Relaxed point defects in Sn3GeTe4 (R3m)

Each is one defect in a periodic cell, named by the atoms that it adds and removes. Nearby atoms may have rearranged, and its site needn't be the most stable one. Unless it was free, the lattice is the bulk crystal's, which may come from another functional.

One Sn vacancy (Ge6Sn17Te24, charge -2), relaxed in r2SCAN+rVV10:
47
Lattice="0 -10.1835 -3.7037 0 0 11.111 -13.2288 -2.5459 -3.7037" pbc="T T T"
Te -10.991 -8.799 -5.076
Sn -11.041 -11.436 -3.774
Sn -8.765 -7.491 -3.576
Te -8.907 -10.457 -1.952
Te -8.914 -2.837 -1.955
Te -4.478 -10.479 -1.883
Te -2.083 -6.308 -1.485
Te -10.852 -6.232 -1.384
Te -6.57 -6.233 -1.35
Ge -0.036 -4.976 -0.171
Sn -6.577 -1.338 -0.155
Sn -6.684 -8.891 -0.06
Ge -8.774 -4.937 -0.144
Sn -2.258 -1.253 -0.094
Sn -11.116 -8.879 -0.036
Sn -2.248 -8.984 0.058
Sn -13.218 -4.9 0.146
Sn -4.314 -4.898 0.058
Te -0.123 -0.259 1.736
Te -8.922 -7.931 1.805
Te -4.545 -7.894 1.764
Te -0.058 -7.895 1.804
Te -10.862 -11.343 2.33
Te -6.56 -11.314 2.347
Te -6.413 -3.713 2.345
Te -2.149 -3.686 2.32
Te -10.999 -3.671 2.374
Ge -0.015 -10.057 3.555
Ge -8.779 -10.047 3.596
Sn -2.251 -6.324 3.645
Ge -4.327 -2.419 3.608
Sn -6.61 -6.361 3.673
Sn -11.162 -6.306 3.684
Sn -13.201 -9.959 3.785
Sn -4.276 -10.047 3.771
Sn -8.767 -2.349 3.828
Te -0.135 -5.328 5.435
Te -8.948 -5.36 5.47
Te -4.473 -5.369 5.495
Te -6.402 -8.821 6.041
Te -2.148 -8.776 6.014
Te -2.027 -1.263 6.007
Sn -11.182 -3.898 7.246
Ge -4.329 -7.48 7.271
Sn -6.639 -3.769 7.366
Te -4.473 -2.81 9.141
Te -0.185 -2.877 9.177

One Ge vacancy (Ge5Sn18Te24, charge -2), relaxed in r2SCAN+rVV10:
47
Lattice="0 -10.1835 -3.7037 0 0 11.111 -13.2288 -2.5459 -3.7037" pbc="T T T"
Te -11.002 -8.813 -5.078
Sn -6.668 -11.444 -3.809
Sn -11.168 -11.417 -3.709
Sn -8.784 -7.509 -3.559
Te -8.942 -10.461 -1.956
Te -4.501 -10.497 -1.918
Te -8.966 -2.838 -1.88
Te -2.121 -6.335 -1.538
Te -10.886 -6.286 -1.404
Te -6.544 -6.245 -1.413
Sn -11.113 -8.93 -0.114
Sn -6.687 -8.863 -0.111
Ge -0.05 -5.214 -0.066
Sn -2.262 -1.247 -0.094
Sn -2.265 -8.957 0.018
Ge -8.892 -4.962 -0.042
Sn -4.319 -4.949 0.013
Sn -13.195 -4.845 0.216
Te -4.574 -7.888 1.738
Te -8.935 -7.966 1.783
Te -0.136 -7.787 1.774
Te -0.139 -0.249 1.758
Te -10.714 -3.836 2.159
Te -10.855 -11.38 2.296
Te -6.545 -11.335 2.329
Te -6.363 -3.703 2.34
Te -2.142 -3.662 2.374
Ge -8.782 -10.106 3.565
Sn -6.675 -6.354 3.646
Sn -11.103 -6.325 3.617
Sn -2.252 -6.34 3.622
Ge -4.334 -2.4 3.629
Sn -4.229 -10.045 3.738
Sn -13.205 -10.016 3.81
Sn -8.729 -2.445 3.768
Te -8.956 -5.38 5.485
Te -4.528 -5.393 5.498
Te -0.125 -5.351 5.452
Te -6.453 -8.835 5.99
Te -2.21 -8.758 6.07
Te -1.677 -0.906 6.224
Sn -2.221 -3.595 7.242
Ge -4.402 -7.507 7.319
Sn -11.1 -3.818 7.325
Sn -6.696 -3.798 7.353
Te -4.537 -2.775 9.134
Te -0.114 -2.851 9.232

One Te vacancy (Ge6Sn18Te23, charge -4), relaxed in r2SCAN+rVV10:
47
Lattice="0 -10.1835 -3.7037 0 0 11.111 -13.2288 -2.5459 -3.7037" pbc="T T T"
Te -11.059 -8.89 -5.233
Sn -11.074 -11.369 -3.787
Sn -8.884 -7.57 -3.655
Te -8.939 -10.366 -1.817
Te -4.488 -10.248 -1.812
Te -8.886 -2.835 -1.806
Te -4.475 -2.697 -1.758
Te -11.101 -6.359 -1.563
Te -2.284 -6.351 -1.585
Te -6.847 -6.296 -1.432
Ge -8.987 -5.126 -0.201
Sn -2.271 -8.856 -0.133
Sn -6.667 -8.832 -0.054
Sn -11.109 -8.855 -0.003
Ge -0.38 -4.931 -0.01
Sn -6.662 -1.288 0.069
Sn -2.321 -1.354 0.18
Sn -4.318 -4.721 0.507
Ge -1.99 -3.921 1.714
Te -0.053 -0.145 1.843
Te -8.859 -7.83 1.918
Te -4.442 -7.764 1.87
Te -0.062 -7.848 1.92
Te -10.883 -11.342 2.253
Te -6.694 -11.295 2.421
Te -11.127 -3.685 2.382
Te -6.177 -3.444 2.557
Sn -2.244 -6.052 3.427
Sn -0.37 -2.638 3.458
Ge -0.13 -10.079 3.607
Sn -6.611 -6.117 3.645
Ge -8.854 -10.009 3.664
Sn -11.104 -6.308 3.726
Sn -8.849 -2.429 3.814
Sn -4.429 -9.981 3.886
Te -8.851 -5.26 5.591
Te -0.063 -5.192 5.611
Te -4.434 -5.308 5.651
Te -6.59 -8.854 5.911
Te -2.259 -8.879 5.945
Te -2.181 -1.162 5.953
Ge -4.398 -7.723 7.335
Sn -11.054 -3.711 7.336
Sn -6.593 -3.765 7.386
Sn -2.221 -3.723 7.37
Sn -0.139 -7.486 7.537
Te -0.103 -2.744 9.361

One Te vacancy (Ge6Sn18Te23, charge -3, atomic moments summing to 0.6 μB), loosely relaxed in r2SCAN+rVV10:
47
Lattice="0 -10.1835 -3.7037 0 0 11.111 -13.2288 -2.5459 -3.7037" pbc="T T T"
Te -11.024 -8.851 -5.202
Sn -11.064 -11.381 -3.801
Sn -6.677 -11.463 -3.656
Sn -8.852 -7.538 -3.627
Te -8.972 -10.353 -1.816
Te -4.49 -10.276 -1.793
Te -8.914 -2.802 -1.769
Te -4.511 -2.691 -1.737
Te -11.01 -6.305 -1.475
Te -2.304 -6.304 -1.508
Te -6.775 -6.24 -1.359
Sn -2.299 -8.875 -0.115
Sn -6.652 -8.831 -0.073
Ge -8.92 -5.058 -0.107
Ge -0.312 -4.93 -0.145
Sn -11.104 -8.849 -0.004
Sn -2.309 -1.337 0.156
Sn -4.266 -4.694 0.485
Ge -1.834 -3.99 1.663
Te -8.889 -7.845 1.93
Te -4.485 -7.769 1.863
Te -0.079 -0.139 1.855
Te -0.107 -7.862 1.964
Te -10.945 -11.314 2.294
Te -6.708 -11.324 2.418
Te -11.13 -3.701 2.352
Te -6.245 -3.475 2.524
Sn -2.191 -6.112 3.383
Sn -0.316 -2.619 3.471
Ge -0.147 -10.126 3.604
Sn -6.646 -6.132 3.64
Ge -8.87 -10.022 3.677
Sn -11.096 -6.317 3.689
Sn -8.842 -2.432 3.776
Sn -4.455 -9.992 3.851
Te -8.905 -5.266 5.6
Te -0.109 -5.196 5.585
Te -4.472 -5.321 5.669
Te -6.565 -8.861 5.935
Te -2.203 -1.179 5.925
Te -2.243 -8.887 5.957
Ge -4.395 -7.716 7.341
Sn -2.24 -3.732 7.332
Sn -6.583 -3.815 7.367
Sn -11.081 -3.705 7.363
Sn -0.147 -7.471 7.493
Te -0.129 -2.723 9.32

One interstitial Sn atom (Ge6Sn19Te24, charge +2), relaxed in r2SCAN+rVV10:
49
Lattice="0 -10.1835 -3.7037 0 0 11.111 -13.2288 -2.5459 -3.7037" pbc="T T T"
Te -11.011 -8.568 -4.878
Sn -11.182 -11.369 -3.906
Ge -13.192 -7.174 -3.806
Sn -8.707 -7.442 -3.455
Ge -4.554 -7.435 -3.505
Sn -11.13 -4.36 -3.502
Te -9.096 -2.794 -2.137
Te -9.083 -10.519 -2.034
Te -4.637 -10.717 -1.801
Te -6.477 -5.997 -1.457
Te -1.965 -6.046 -1.312
Te -10.696 -6.215 -1.204
Ge -13.194 -12.598 -0.599
Sn -2.356 -8.821 -0.206
Sn -6.723 -8.732 -0.245
Ge -8.672 -4.755 -0.14
Sn -6.772 -1.406 0.032
Sn -11.072 -9.111 0.144
Sn -4.352 -4.724 0.106
Sn -2.476 -1.418 0.104
Sn -13.184 -5.092 0.238
Te -4.596 -7.785 1.514
Te -8.894 -7.666 1.538
Te -0.18 -7.864 1.596
Te -0.234 -0.553 1.8
Te -6.44 -11.012 2.325
Te -10.927 -3.648 2.29
Te -10.486 -11.011 2.548
Te -6.417 -3.786 2.521
Te -2.185 -3.893 2.572
Ge -8.463 -9.533 3.55
Sn -6.777 -6.461 3.645
Sn -11.105 -6.387 3.555
Sn -4.265 -9.768 3.808
Sn -2.388 -6.602 3.784
Ge -4.36 -2.56 3.807
Sn -8.776 -2.315 3.899
Sn -13.113 -9.899 4.097
Te -9.044 -5.426 5.408
Te -4.674 -5.618 5.519
Te -0.253 -5.569 5.503
Sn -12.913 -2.621 5.794
Te -2.114 -1.096 5.854
Te -6.398 -8.88 6.31
Te -2.22 -8.76 6.565
Sn -2.542 -3.811 7.123
Sn -6.821 -3.584 7.172
Te -0.304 -2.925 8.828
Te -4.674 -2.693 8.941

One interstitial Ge atom (Ge7Sn18Te24, charge -2), loosely relaxed in r2SCAN+rVV10:
49
Lattice="0 -10.1835 -3.7037 0 0 11.111 -13.2288 -2.5459 -3.7037" pbc="T T T"
Te -10.777 -8.949 -5.086
Sn -6.742 -11.214 -4.373
Sn -11.041 -11.616 -3.82
Ge -13.011 -7.743 -3.706
Sn -8.749 -7.453 -3.557
Te -8.795 -10.622 -2.194
Te -4.51 -3.283 -1.991
Te -9.095 -3.133 -1.957
Te -4.343 -8.997 -1.798
Te -13.196 -10.562 -1.641
Te -11.015 -6.394 -1.406
Te -1.875 -6.519 -1.078
Te -6.854 -6.403 -1.086
Sn -2.324 -1.071 -0.774
Sn -10.985 -9.037 -0.038
Ge -9.015 -5.093 0.008
Sn -6.664 -9.086 0.113
Sn -2.144 -9.162 0.156
Sn -4.437 -5.213 0.194
Ge -4.521 -1.137 0.851
Te -0.426 -0.311 1.421
Te -13.158 -7.886 1.661
Te -4.506 -8.093 2.024
Te -8.844 -8.001 1.987
Te -6.649 -3.852 2.013
Te -2.109 -3.787 2.06
Te -10.714 -11.34 2.455
Te -11.066 -3.671 2.511
Ge -4.439 -2.51 3.053
Sn -11.094 -6.425 3.602
Sn -6.731 -6.374 3.647
Sn -2.191 -6.347 3.632
Sn -0.084 -2.332 3.614
Sn -8.697 -2.401 3.737
Ge -0.004 -10.164 3.839
Ge -8.673 -10.109 3.81
Sn -13.098 -9.976 3.923
Sn -4.328 -10.174 4.091
Te -4.502 -4.926 5.112
Te -9.031 -5.353 5.467
Te -6.283 -8.377 6.079
Te -2.249 -8.336 6.141
Te -2.028 -1.381 6.274
Te -6.481 -1.293 6.267
Sn -6.644 -4.052 7.247
Sn -11.232 -3.843 7.21
Ge -4.311 -6.921 7.339
Sn -2.299 -4.168 7.267
Te -0.129 -3.27 9.205

One interstitial Ge atom (Ge7Sn18Te24, charge -3, atomic moments summing to 0.5 μB), loosely relaxed in r2SCAN+rVV10:
49
Lattice="0 -10.1835 -3.7037 0 0 11.111 -13.2288 -2.5459 -3.7037" pbc="T T T"
Te -10.808 -8.96 -5.076
Sn -6.584 -11.196 -4.602
Sn -11.039 -11.625 -3.776
Ge -13.035 -7.77 -3.668
Sn -8.791 -7.441 -3.532
Te -8.764 -10.624 -2.243
Te -9.091 -3.127 -1.953
Te -4.47 -3.383 -1.93
Te -4.37 -9.008 -1.835
Te -13.216 -10.587 -1.629
Te -11.017 -6.392 -1.436
Te -1.885 -6.561 -1.053
Te -6.875 -6.413 -1.091
Sn -10.979 -9.06 -0.078
Ge -9.021 -5.097 -0.002
Sn -6.667 -9.089 0.131
Sn -2.201 -9.206 0.159
Sn -4.448 -5.343 0.313
Ge -4.478 -1.15 0.753
Te -0.459 -0.292 1.371
Te -13.165 -7.832 1.613
Te -4.531 -8.098 2.02
Te -8.839 -8.005 1.996
Te -6.651 -3.809 1.967
Te -2.079 -3.75 2.029
Te -10.703 -11.313 2.474
Te -11.054 -3.659 2.556
Ge -4.421 -2.47 2.964
Sn -11.092 -6.424 3.63
Sn -6.727 -6.339 3.638
Sn -2.195 -6.319 3.637
Sn -0.07 -2.371 3.683
Sn -8.663 -2.321 3.722
Ge -8.632 -10.121 3.816
Sn -13.121 -10.039 3.981
Sn -4.415 -10.202 4.309
Te -4.492 -4.873 5.106
Te -9.04 -5.332 5.476
Te -6.304 -8.266 6.096
Te -2.269 -8.27 6.107
Te -2.039 -1.418 6.28
Te -6.463 -1.296 6.256
Sn -11.24 -3.826 7.217
Sn -2.29 -4.193 7.263
Sn -6.61 -4.051 7.282
Ge -4.303 -6.859 7.36
Ge -0.037 -0.018 7.558
Te -0.147 -3.298 9.234
Sn -2.304 -1.075 10.228

One interstitial Te atom (Ge6Sn18Te25, charge +2), relaxed in r2SCAN+rVV10:
49
Lattice="0 -10.1835 -3.7037 0 0 11.111 -13.2288 -2.5459 -3.7037" pbc="T T T"
Te -11.161 -8.706 -5.067
Sn -11.11 -11.467 -3.899
Sn -11.165 -3.877 -3.747
Sn -8.767 -7.509 -3.597
Te -8.915 -10.484 -2.119
Te -4.59 -10.49 -2.041
Te -8.955 -3.043 -1.873
Te -10.834 -6.468 -1.606
Te -6.616 -6.529 -1.417
Te -2.198 -6.37 -1.368
Ge -8.798 -5.222 -0.184
Sn -6.744 -1.363 -0.248
Ge -12.672 -12.365 -0.124
Sn -11.077 -8.998 -0.144
Ge -0.215 -4.988 -0.125
Sn -2.297 -1.324 -0.108
Sn -4.492 -5.053 -0.035
Sn -2.292 -9.106 0.059
Sn -13.144 -4.942 0.111
Sn -6.759 -9.101 0.206
Te -0.015 -7.844 1.69
Te -0.174 -0.35 1.735
Te -4.544 -8.002 1.821
Te -9.068 -7.842 1.837
Te -6.623 -3.936 2.115
Te -2.136 -3.827 2.208
Te -10.633 -3.626 2.351
Te -11.04 -11.281 2.587
Ge -4.441 -2.653 2.867
Te -7.189 -10.864 3.079
Sn -2.282 -6.48 3.65
Sn -6.748 -6.559 3.729
Sn -11.192 -6.227 3.662
Sn -8.494 -2.236 3.781
Sn -4.371 -10.014 3.944
Ge -9.415 -9.653 3.883
Te -4.628 -2.047 5.325
Te -8.986 -5.382 5.431
Te -0.083 -5.386 5.363
Te -4.488 -5.644 5.53
Te -6.27 -8.877 6.033
Te -2.084 -8.893 5.996
Te -1.407 -0.988 6.134
Sn -2.388 -3.669 7.013
Sn -6.745 -3.608 7.169
Ge -4.216 -7.657 7.354
Sn -0.101 -7.353 7.548
Te -4.554 -2.915 9.087
Te -0.29 -2.921 9.171

Sn in place of one Te atom (Ge6Sn19Te23, charge +2), relaxed in r2SCAN+rVV10:
48
Lattice="0 -10.1835 -3.7037 0 0 11.111 -13.2288 -2.5459 -3.7037" pbc="T T T"
Te -11.322 -8.376 -4.45
Sn -6.663 -11.441 -3.852
Sn -11.173 -11.25 -3.765
Sn -8.643 -7.392 -3.543
Te -8.959 -10.493 -1.918
Te -8.879 -2.806 -1.92
Te -4.561 -10.474 -1.845
Te -10.448 -6.198 -1.317
Te -6.401 -6.159 -1.282
Te -1.998 -6.209 -1.3
Sn -11.08 -8.867 -0.198
Sn -2.282 -8.889 -0.091
Sn -6.734 -8.809 -0.07
Sn -13.043 -5.045 -0.013
Ge -8.495 -4.79 -0.024
Sn -4.21 -4.77 0.105
Ge -0.373 -4.575 0.056
Sn -2.311 -1.271 0.074
Te -0.127 -8.075 1.842
Te -9.001 -8.008 1.784
Te -4.591 -7.902 1.753
Te -0.08 -0.233 1.888
Te -10.893 -11.463 2.197
Te -6.691 -11.37 2.232
Te -11.1 -3.919 2.157
Sn -2.247 -3.717 2.241
Te -6.401 -3.728 2.347
Ge -8.839 -10.172 3.52
Sn -2.319 -6.355 3.502
Sn -6.674 -6.388 3.592
Ge -4.365 -2.375 3.589
Sn -4.395 -10.094 3.679
Sn -8.804 -2.486 3.711
Sn -13.044 -9.978 3.785
Sn -11.164 -6.494 3.77
Te -0.218 -5.39 5.389
Te -8.981 -5.372 5.466
Te -4.451 -5.437 5.462
Te -2.018 -1.407 5.679
Te -6.185 -8.85 5.959
Te -2.008 -8.819 6.165
Sn -2.275 -3.899 7.199
Ge -0.033 -0.141 7.17
Ge -4.182 -7.517 7.306
Sn -11.107 -3.87 7.332
Sn -6.713 -3.786 7.365
Te -4.492 -2.739 9.167
Te -0.168 -2.687 9.19

Sn in place of one Te atom (Ge6Sn19Te23, charge +4), loosely relaxed in r2SCAN+rVV10:
48
Lattice="0 -10.1835 -3.7037 0 0 11.111 -13.2288 -2.5459 -3.7037" pbc="T T T"
Te -11.249 -8.631 -4.866
Sn -11.155 -11.339 -3.731
Sn -8.716 -7.509 -3.697
Te -8.82 -2.772 -1.804
Te -4.479 -2.668 -1.752
Te -8.848 -10.337 -1.745
Te -4.53 -10.309 -1.729
Te -10.517 -6.275 -1.368
Te -6.43 -6.237 -1.374
Te -2.012 -6.218 -1.312
Sn -2.221 -1.366 -0.202
Sn -11.033 -8.903 -0.105
Sn -6.668 -8.873 -0.112
Ge -8.543 -4.904 -0.054
Sn -6.669 -1.292 -0.126
Sn -2.272 -8.894 -0.025
Sn -12.958 -5.01 -0.038
Ge -0.143 -4.77 0.019
Sn -4.23 -4.914 0.087
Te -8.971 -7.956 1.933
Te -0.095 -7.993 1.987
Te -4.447 -7.739 2.017
Te -0.033 -0.11 2.036
Te -11.075 -3.864 2.119
Te -10.935 -11.464 2.182
Te -6.761 -11.349 2.21
Sn -2.438 -3.364 2.167
Te -6.412 -3.671 2.348
Sn -2.263 -6.161 3.385
Ge -8.896 -10.166 3.578
Sn -4.375 -10.165 3.645
Sn -11.093 -6.467 3.551
Sn -6.699 -6.333 3.619
Sn -8.776 -2.466 3.735
Ge -4.532 -2.213 3.698
Sn -13.135 -10.137 3.751
Te -4.422 -5.476 5.543
Te -0.201 -5.376 5.552
Te -9.018 -5.293 5.563
Te -6.331 -8.951 5.776
Te -2.153 -8.945 5.835
Te -1.985 -1.383 5.76
Ge -4.343 -7.692 7.199
Sn -2.283 -3.93 7.231
Ge -0.002 -0.095 7.234
Sn -6.765 -3.794 7.282
Sn -11.079 -3.841 7.355
Te -0.132 -2.689 9.32

Sn in place of one Te atom (Ge6Sn19Te23, charge -2), loosely relaxed in r2SCAN+rVV10:
48
Lattice="0 -10.1835 -3.7037 0 0 11.111 -13.2288 -2.5459 -3.7037" pbc="T T T"
Te -10.944 -8.851 -5.125
Sn -11.083 -11.443 -3.839
Sn -6.667 -11.432 -3.795
Sn -8.797 -7.524 -3.576
Te -8.95 -10.473 -1.959
Te -4.518 -10.511 -1.918
Te -8.909 -2.926 -1.927
Te -4.521 -2.837 -1.923
Te -10.92 -6.303 -1.427
Te -6.661 -6.306 -1.358
Te -2.131 -6.315 -1.425
Ge -13.193 -12.562 -0.076
Sn -11.119 -8.897 -0.067
Sn -6.683 -8.933 -0.053
Sn -2.257 -8.942 -0.115
Ge -8.815 -5.061 -0.127
Ge -0.286 -4.901 0.035
Sn -2.28 -1.282 -0.019
Sn -4.311 -4.9 0.188
Te -4.496 -7.911 1.747
Te -0.09 -0.225 1.705
Te -8.918 -7.925 1.809
Te -0.085 -7.944 1.771
Sn -2.089 -3.79 2.016
Te -6.462 -3.747 2.267
Te -10.792 -11.315 2.371
Te -6.555 -11.27 2.471
Te -10.986 -3.647 2.461
Ge -4.196 -2.61 3.382
Sn -2.253 -6.264 3.506
Sn -6.652 -6.347 3.608
Sn -0.101 -2.467 3.621
Ge -8.787 -9.976 3.722
Sn -11.127 -6.338 3.67
Sn -13.192 -9.982 3.874
Sn -4.306 -9.972 3.868
Sn -8.756 -2.357 3.872
Te -8.92 -5.385 5.462
Te -4.47 -5.392 5.461
Te -0.121 -5.35 5.466
Te -2 -1.156 6.03
Te -6.443 -8.79 6.053
Te -2.178 -8.762 6.105
Ge -4.335 -7.497 7.304
Sn -11.077 -3.805 7.292
Sn -6.651 -3.794 7.313
Sn -2.273 -3.799 7.302
Te -0.167 -2.88 9.245

Sn in place of one Te atom (Ge6Sn19Te23, charge +1, atomic moments summing to 0.6 μB), relaxed in r2SCAN+rVV10:
48
Lattice="0 -10.1835 -3.7037 0 0 11.111 -13.2288 -2.5459 -3.7037" pbc="T T T"
Te -11.102 -8.554 -4.755
Sn -6.694 -11.431 -3.813
Sn -11.126 -11.325 -3.807
Sn -8.639 -7.408 -3.591
Te -8.988 -10.487 -1.947
Te -4.558 -10.514 -1.875
Te -8.901 -2.843 -1.942
Te -10.569 -6.213 -1.282
Te -6.419 -6.151 -1.255
Te -1.934 -6.159 -1.275
Sn -11.111 -8.887 -0.138
Sn -2.284 -8.861 -0.138
Sn -6.703 -8.838 -0.086
Sn -13.067 -5.044 0.018
Ge -8.58 -4.824 -0.025
Sn -4.202 -4.785 0.118
Ge -0.105 -4.65 0.056
Sn -2.281 -1.331 0.058
Te -4.576 -7.917 1.733
Te -0.146 -8.054 1.775
Te -8.988 -8.003 1.782
Te -0.083 -0.279 1.85
Te -11.106 -3.833 2.178
Sn -2.226 -3.728 2.238
Te -10.883 -11.41 2.264
Te -6.657 -11.335 2.313
Te -6.416 -3.718 2.361
Sn -2.314 -6.346 3.496
Ge -8.828 -10.118 3.592
Sn -6.676 -6.376 3.601
Ge -4.315 -2.437 3.57
Sn -4.358 -10.057 3.74
Sn -11.149 -6.438 3.654
Sn -8.805 -2.471 3.735
Sn -13.116 -9.968 3.797
Te -9 -5.382 5.413
Te -0.232 -5.385 5.378
Te -4.474 -5.44 5.469
Te -2.089 -1.286 5.822
Te -6.293 -8.806 6.044
Te -2.086 -8.811 6.19
Sn -2.294 -3.853 7.248
Ge -0.034 -0.049 7.21
Ge -4.239 -7.502 7.349
Sn -11.121 -3.858 7.309
Sn -6.701 -3.806 7.346
Te -4.523 -2.767 9.149
Te -0.153 -2.747 9.159

Ge in place of one Te atom (Ge7Sn18Te23, charge +2), relaxed in r2SCAN+rVV10:
48
Lattice="0 -10.1835 -3.7037 0 0 11.111 -13.2288 -2.5459 -3.7037" pbc="T T T"
Te -11.394 -8.322 -4.349
Sn -6.643 -11.459 -3.833
Sn -11.19 -11.219 -3.764
Sn -8.701 -7.375 -3.468
Te -8.961 -10.497 -1.915
Te -8.878 -2.798 -1.885
Te -4.483 -2.77 -1.894
Te -4.53 -10.461 -1.818
Te -10.437 -6.168 -1.294
Te -2.036 -6.248 -1.301
Te -6.402 -6.162 -1.237
Sn -11.073 -8.847 -0.236
Sn -2.265 -8.907 -0.057
Sn -13.216 -5.081 -0.074
Sn -6.735 -8.814 -0.047
Ge -8.47 -4.778 0.011
Ge -0.5 -4.568 0.075
Sn -2.303 -1.219 0.068
Sn -4.193 -4.763 0.213
Te -9.009 -8.025 1.782
Te -4.582 -7.895 1.789
Te -0.11 -8.08 1.882
Te -0.094 -0.208 1.882
Ge -2.173 -3.723 2.092
Te -10.888 -11.497 2.165
Te -11.079 -3.932 2.173
Te -6.679 -11.382 2.269
Te -6.354 -3.715 2.357
Sn -2.334 -6.165 3.408
Ge -4.119 -2.487 3.423
Ge -8.842 -10.193 3.513
Sn -6.679 -6.388 3.576
Sn -4.425 -10.092 3.741
Sn -13.045 -9.986 3.727
Sn -8.837 -2.5 3.712
Sn -11.167 -6.491 3.811
Te -0.234 -5.381 5.343
Te -4.47 -5.422 5.441
Te -8.984 -5.377 5.5
Te -2.046 -1.429 5.647
Te -6.17 -8.857 5.982
Te -1.969 -8.828 6.027
Ge -4.12 -7.529 7.236
Sn -2.284 -3.904 7.191
Ge -0.027 -0.171 7.161
Sn -11.102 -3.895 7.342
Sn -6.711 -3.786 7.407
Te -0.2 -2.694 9.2

Ge in place of one Te atom (Ge7Sn18Te23, charge -2), relaxed in r2SCAN+rVV10:
48
Lattice="0 -10.1835 -3.7037 0 0 11.111 -13.2288 -2.5459 -3.7037" pbc="T T T"
Te -11.035 -8.882 -5.167
Sn -10.984 -11.398 -3.792
Sn -6.567 -11.424 -3.771
Sn -8.873 -7.554 -3.632
Te -13.213 -2.733 -1.855
Te -4.428 -10.466 -1.783
Te -8.85 -10.404 -1.83
Te -8.814 -2.875 -1.817
Te -4.418 -2.735 -1.818
Te -11.012 -6.36 -1.541
Te -2.202 -6.341 -1.499
Te -6.73 -6.311 -1.409
Ge -8.869 -5.108 -0.157
Sn -11.045 -8.903 -0.073
Sn -2.181 -8.905 -0.094
Sn -6.634 -8.881 -0.018
Ge -0.402 -4.886 0.076
Sn -2.209 -1.266 0.053
Sn -4.311 -4.877 0.198
Te -4.393 -7.831 1.844
Te -8.825 -7.874 1.939
Te -0.004 -7.89 1.883
Te -13.22 -7.797 1.892
Ge -2.186 -3.853 1.889
Te -6.498 -3.786 2.214
Te -10.869 -11.365 2.307
Te -6.647 -11.343 2.39
Te -11.116 -3.713 2.384
Ge -4.116 -2.73 3.279
Sn -2.2 -6.109 3.462
Sn -0.294 -2.631 3.487
Ge -0.079 -10.086 3.575
Sn -6.568 -6.338 3.616
Ge -8.827 -10.031 3.689
Sn -11.039 -6.332 3.713
Sn -4.38 -10.043 3.81
Sn -8.874 -2.424 3.833
Te -8.796 -5.307 5.578
Te -4.359 -5.306 5.554
Te -2.108 -1.229 5.908
Te -6.491 -8.828 5.971
Te -2.214 -8.841 5.965
Ge -4.319 -7.547 7.22
Sn -10.993 -3.784 7.332
Sn -2.152 -3.779 7.338
Sn -6.568 -3.779 7.356
Sn -0.033 -7.489 7.499
Te -0.064 -2.812 9.376

Ge in place of one Te atom (Ge7Sn18Te23, charge +1, atomic moments summing to 0.6 μB), relaxed in r2SCAN+rVV10:
48
Lattice="0 -10.1835 -3.7037 0 0 11.111 -13.2288 -2.5459 -3.7037" pbc="T T T"
Te -11.389 -8.348 -4.407
Sn -6.623 -11.449 -3.833
Sn -11.165 -11.221 -3.782
Sn -8.671 -7.385 -3.441
Te -8.95 -10.488 -1.916
Te -8.844 -2.786 -1.895
Te -4.437 -2.739 -1.907
Te -4.493 -10.518 -1.827
Te -2.14 -6.277 -1.388
Te -10.519 -6.173 -1.272
Te -6.472 -6.177 -1.272
Sn -11.051 -8.864 -0.168
Sn -2.228 -8.899 -0.087
Sn -6.694 -8.821 -0.046
Ge -8.548 -4.793 0.005
Ge -0.528 -4.637 0.003
Sn -2.269 -1.241 0.092
Sn -4.222 -4.759 0.204
Te -8.946 -8.007 1.791
Te -4.533 -7.893 1.774
Te -0.079 -8.078 1.863
Te -0.055 -0.196 1.855
Ge -2.145 -3.735 2.101
Te -10.905 -11.46 2.154
Te -11.097 -3.902 2.221
Te -6.691 -11.37 2.264
Te -6.39 -3.737 2.344
Sn -2.267 -6.156 3.445
Ge -4.126 -2.584 3.393
Ge -8.847 -10.181 3.524
Sn -6.642 -6.396 3.578
Sn -0.032 -2.522 3.608
Sn -4.419 -10.087 3.736
Sn -8.87 -2.487 3.735
Sn -13.128 -10.016 3.754
Sn -11.137 -6.49 3.807
Te -0.169 -5.364 5.417
Te -8.925 -5.387 5.522
Te -4.417 -5.392 5.454
Te -2.128 -1.367 5.683
Te -2.045 -8.856 6.028
Te -6.27 -8.832 5.996
Ge -4.18 -7.53 7.243
Sn -2.263 -3.857 7.211
Ge -0.082 -0.167 7.174
Sn -11.07 -3.869 7.335
Sn -6.672 -3.771 7.388
Te -0.139 -2.674 9.219
